Relaxed structures from a DFT study of the gas-phase protolysis RuOF4 + N2H4 → RuO(NH2NH)F3 + HF

They can include metastable forms and fragments. Learned potentials proposed many of the starting structures.

A free molecule (3 F, 3 H, 2 N, 1 O and 1 Ru atoms, singlet), relaxed in ωB97X-D3(BJ):
10
pbc="F F F"
Ru -0.211 -1.002 -0.473
F -1.735 -1.508 -1.406
F -1.456 -0.512 0.834
F 0.415 -0.508 -2.163
N 0.712 0.517 0.035
H 1.167 1 -0.737
N 0.479 1.325 1.105
H 0.055 0.799 1.859
H -0.092 2.133 0.872
O 0.665 -2.244 0.073

A free molecule (3 F, 3 H, 2 N, 1 O and 1 Ru atoms, triplet), relaxed in ωB97X-D3(BJ):
10
pbc="F F F"
Ru 0.318 0.618 1.028
F 2.142 0.36 0.98
F 0.462 0.933 2.885
F -0.988 -0.667 1.376
N 0.264 -0.125 -0.934
H 0.845 0.188 -1.704
N -0.76 -0.855 -1.328
H -0.763 -1.275 -2.246
H -1.309 -1.253 -0.574
O -0.212 2.078 0.517

The products' complex (4 F, 4 H, 2 N, 1 O and 1 Ru atoms, singlet), relaxed in ωB97X-D3(BJ):
12
pbc="F F F"
Ru -0.161 -1.229 -0.165
F -0.566 -0.622 -2.009
F -1.757 -2.122 -0.205
F -0.07 -1.565 1.748
F -0.057 1.721 -2.096
O 1.242 -1.948 -0.592
N 0.42 0.938 1.565
H 0.543 1.904 1.832
H 0.358 0.145 2.213
N 0.165 0.628 0.323
H -0.289 0.772 -2.231
H 0.173 1.378 -0.384

The reactants' complex (4 F, 4 H, 2 N, 1 O and 1 Ru atoms, singlet), relaxed in ωB97X-D3(BJ):
12
pbc="F F F"
Ru -0.124 -1.257 -0.431
F -1.054 -0.031 -1.497
F 1.12 -1.75 0.855
F -1.283 -0.862 0.985
F 1.341 -0.955 -1.53
O -0.783 -2.618 -0.951
N 0.608 0.745 0.305
H 1.274 1.102 -0.377
H 1.133 0.588 1.163
N -0.347 1.785 0.565
H -0.871 1.882 -0.303
H -1.013 1.373 1.216
